Relaxed structures from a DFT study of interstitial O in Si (Fd-3m)

They can include metastable forms, forms that only their symmetry keeps from distorting, and reference structures, such as a clean host or a free molecule. Many lattices were held, and may come from another functional. Learned potentials proposed many of the starting structures, and made any amorphous part.

A supercell with the defect (1 O and 64 Si atoms), relaxed in r2SCAN:
65
Lattice="10.8884 0 0 0 0 10.8885 0 -10.8885 0" pbc="T T T"
Si 3.375 -2.045 0.645
Si 6.096 -10.2 0.688
Si 3.385 -7.494 0.67
Si 8.829 -7.456 0.693
Si 6.115 -4.751 0.677
Si 0.683 -4.75 0.651
Si 0.624 -10.078 0.802
Si 8.739 -2.017 0.767
Si 4.743 -8.839 2.043
Si 2.031 -6.115 2.025
Si 7.472 -6.099 2.046
Si 4.748 -3.381 2.027
Si 10.205 -3.378 2.018
Si 2.006 -0.675 2.014
Si 10.168 -8.75 2.131
Si 7.42 -0.653 2.098
Si 3.389 -10.227 3.386
Si 8.823 -10.193 3.429
Si 6.118 -7.484 3.401
Si 0.688 -7.445 3.44
Si 3.405 -4.769 3.381
Si 8.859 -4.751 3.391
Si 0.673 -2.039 3.396
Si 6.103 -2.046 3.416
Si 2.049 -3.41 4.735
Si 4.775 -0.676 4.744
Si 2.04 -8.859 4.755
Si 7.47 -8.835 4.785
Si 4.763 -6.124 4.757
Si 10.205 -6.113 4.768
Si 7.496 -3.395 4.754
Si 10.205 -0.676 4.757
Si 0.683 -10.224 6.122
Si 6.116 -10.217 6.135
Si 3.411 -7.512 6.111
Si 8.855 -7.488 6.134
Si 0.703 -4.791 6.098
Si 6.148 -4.776 6.11
Si 3.456 -2.069 6.062
Si 8.854 -2.038 6.124
Si 10.219 -3.451 7.429
Si 2.124 -0.707 7.383
Si 4.754 -8.861 7.499
Si 10.214 -8.857 7.493
Si 2.055 -6.156 7.467
Si 7.496 -6.126 7.493
Si 4.79 -3.419 7.462
Si 7.487 -0.686 7.491
Si 0.939 -2.274 8.633
Si 3.379 -10.233 8.845
Si 0.677 -7.487 8.846
Si 6.131 -7.5 8.845
Si 3.494 -4.864 8.806
Si 6.117 -2.045 8.842
Si 8.792 -10.163 8.857
Si 8.854 -4.755 8.851
O 0.231 -1.37 9.768
Si 2.011 -8.86 10.211
Si 7.462 -8.823 10.229
Si 4.802 -6.167 10.215
Si 10.207 -6.123 10.205
Si 2.167 -3.535 10.153
Si 7.482 -3.386 10.208
Si 4.758 -0.683 10.201
Si 9.99 -0.453 10.47

A supercell with the defect (1 O and 64 Si atoms), relaxed in HSE06:
65
Lattice="10.8884 0 0 0 0 10.8885 0 -10.8885 0" pbc="T T T"
Si 3.376 -2.046 0.648
Si 6.096 -10.202 0.689
Si 3.385 -7.494 0.671
Si 8.829 -7.457 0.693
Si 0.682 -4.751 0.652
Si 6.116 -4.752 0.678
Si 0.625 -10.078 0.803
Si 8.742 -2.017 0.765
Si 4.743 -8.839 2.043
Si 2.031 -6.115 2.025
Si 7.473 -6.1 2.047
Si 4.749 -3.382 2.027
Si 10.205 -3.379 2.019
Si 2.008 -0.675 2.015
Si 10.169 -8.75 2.132
Si 7.421 -0.654 2.097
Si 3.388 -10.227 3.388
Si 8.823 -10.193 3.429
Si 6.118 -7.485 3.402
Si 0.688 -7.445 3.441
Si 3.405 -4.77 3.381
Si 8.858 -4.752 3.392
Si 0.673 -2.039 3.397
Si 6.103 -2.046 3.416
Si 2.049 -3.41 4.735
Si 4.776 -0.676 4.743
Si 2.04 -8.858 4.755
Si 7.47 -8.836 4.785
Si 4.763 -6.125 4.757
Si 10.205 -6.113 4.768
Si 7.495 -3.395 4.754
Si 10.204 -0.676 4.756
Si 0.682 -10.224 6.121
Si 6.115 -10.218 6.136
Si 3.41 -7.512 6.112
Si 8.854 -7.488 6.134
Si 0.702 -4.791 6.099
Si 6.146 -4.776 6.11
Si 3.457 -2.07 6.061
Si 8.853 -2.039 6.124
Si 10.219 -3.452 7.429
Si 2.126 -0.706 7.38
Si 4.754 -8.86 7.499
Si 10.213 -8.856 7.492
Si 2.055 -6.156 7.468
Si 7.495 -6.126 7.492
Si 4.789 -3.419 7.463
Si 7.486 -0.686 7.491
Si 0.94 -2.27 8.633
Si 3.379 -10.232 8.845
Si 0.676 -7.488 8.846
Si 6.13 -7.499 8.845
Si 3.492 -4.863 8.809
Si 6.117 -2.046 8.844
Si 8.79 -10.161 8.856
Si 8.853 -4.756 8.851
O 0.235 -1.358 9.76
Si 2.012 -8.859 10.211
Si 7.461 -8.822 10.23
Si 4.802 -6.166 10.216
Si 10.207 -6.123 10.204
Si 2.165 -3.532 10.154
Si 7.482 -3.387 10.208
Si 4.758 -0.683 10.201
Si 9.993 -0.451 10.467

A supercell with the defect (1 O and 64 Si atoms), relaxed in PBEsol:
65
Lattice="10.8884 0 0 0 0 10.8885 0 -10.8885 0" pbc="T T T"
Si 0.682 -4.747 0.647
Si 3.367 -2.043 0.64
Si 6.095 -10.2 0.684
Si 3.38 -7.496 0.668
Si 8.827 -7.456 0.691
Si 6.108 -4.749 0.682
Si 0.618 -10.062 0.813
Si 8.732 -2.024 0.76
Si 4.741 -8.838 2.04
Si 2.028 -6.113 2.021
Si 7.469 -6.099 2.045
Si 4.74 -3.374 2.026
Si 10.203 -3.376 2.014
Si 2 -0.673 2.007
Si 10.162 -8.733 2.146
Si 7.417 -0.654 2.094
Si 3.391 -10.234 3.379
Si 8.819 -10.193 3.425
Si 6.117 -7.485 3.4
Si 3.402 -4.769 3.379
Si 8.861 -4.754 3.387
Si 0.67 -2.036 3.393
Si 6.102 -2.048 3.416
Si 0.694 -7.436 3.451
Si 2.047 -8.862 4.749
Si 2.043 -3.409 4.733
Si 7.497 -3.398 4.748
Si 4.775 -0.676 4.743
Si 7.467 -8.837 4.784
Si 4.761 -6.124 4.755
Si 10.206 -6.104 4.778
Si 10.202 -0.674 4.753
Si 0.681 -10.218 6.114
Si 6.111 -10.214 6.136
Si 3.411 -7.512 6.109
Si 8.851 -7.486 6.131
Si 0.699 -4.775 6.113
Si 6.146 -4.775 6.107
Si 3.451 -2.069 6.058
Si 8.848 -2.035 6.118
Si 10.205 -3.434 7.444
Si 2.117 -0.7 7.377
Si 4.751 -8.86 7.502
Si 10.216 -8.852 7.486
Si 2.055 -6.156 7.465
Si 7.491 -6.128 7.491
Si 4.787 -3.416 7.458
Si 7.482 -0.688 7.486
Si 0.947 -2.271 8.64
Si 3.374 -10.234 8.843
Si 8.809 -10.179 8.843
Si 0.677 -7.485 8.844
Si 6.141 -7.512 8.848
Si 3.509 -4.878 8.801
Si 6.113 -2.046 8.841
Si 8.847 -4.76 8.852
O 0.309 -1.37 9.846
Si 2.178 -3.549 10.148
Si 2.007 -8.862 10.209
Si 7.479 -8.84 10.226
Si 4.812 -6.179 10.22
Si 10.206 -6.123 10.204
Si 7.474 -3.393 10.205
Si 4.755 -0.683 10.199
Si 9.998 -0.457 10.477

A supercell with the defect (1 O and 64 Si atoms), relaxed in RPBE:
65
Lattice="10.8884 0 0 0 0 10.8885 0 -10.8885 0" pbc="T T T"
Si 0.683 -4.748 0.649
Si 3.371 -2.045 0.643
Si 6.095 -10.201 0.686
Si 3.382 -7.495 0.669
Si 8.828 -7.455 0.692
Si 6.111 -4.75 0.68
Si 0.62 -10.065 0.81
Si 8.733 -2.022 0.765
Si 4.741 -8.838 2.042
Si 2.03 -6.114 2.022
Si 7.47 -6.099 2.047
Si 4.743 -3.378 2.026
Si 10.203 -3.378 2.016
Si 2.003 -0.673 2.01
Si 10.165 -8.737 2.141
Si 7.417 -0.652 2.098
Si 3.389 -10.231 3.382
Si 8.821 -10.191 3.428
Si 6.117 -7.485 3.4
Si 0.694 -7.438 3.447
Si 3.404 -4.769 3.38
Si 8.86 -4.752 3.389
Si 0.671 -2.037 3.394
Si 6.102 -2.048 3.416
Si 2.045 -3.409 4.733
Si 4.776 -0.675 4.743
Si 2.044 -8.861 4.752
Si 7.468 -8.836 4.786
Si 4.762 -6.124 4.756
Si 10.205 -6.108 4.773
Si 7.497 -3.397 4.751
Si 10.203 -0.675 4.754
Si 0.682 -10.221 6.117
Si 6.113 -10.216 6.136
Si 3.411 -7.512 6.11
Si 8.853 -7.487 6.133
Si 0.701 -4.783 6.105
Si 6.148 -4.776 6.108
Si 3.455 -2.071 6.057
Si 8.85 -2.036 6.12
Si 10.21 -3.445 7.434
Si 2.123 -0.703 7.376
Si 4.752 -8.861 7.501
Si 10.215 -8.854 7.489
Si 2.054 -6.157 7.465
Si 7.494 -6.127 7.493
Si 4.789 -3.418 7.46
Si 7.484 -0.687 7.488
Si 0.947 -2.277 8.631
Si 3.376 -10.233 8.844
Si 8.798 -10.169 8.847
Si 0.677 -7.486 8.845
Si 6.136 -7.506 8.846
Si 3.503 -4.873 8.802
Si 6.115 -2.046 8.842
Si 8.85 -4.757 8.852
O 0.282 -1.369 9.818
Si 2.175 -3.545 10.15
Si 2.009 -8.861 10.21
Si 7.469 -8.831 10.229
Si 4.807 -6.174 10.219
Si 10.207 -6.123 10.204
Si 7.477 -3.39 10.207
Si 4.756 -0.683 10.2
Si 9.988 -0.45 10.476
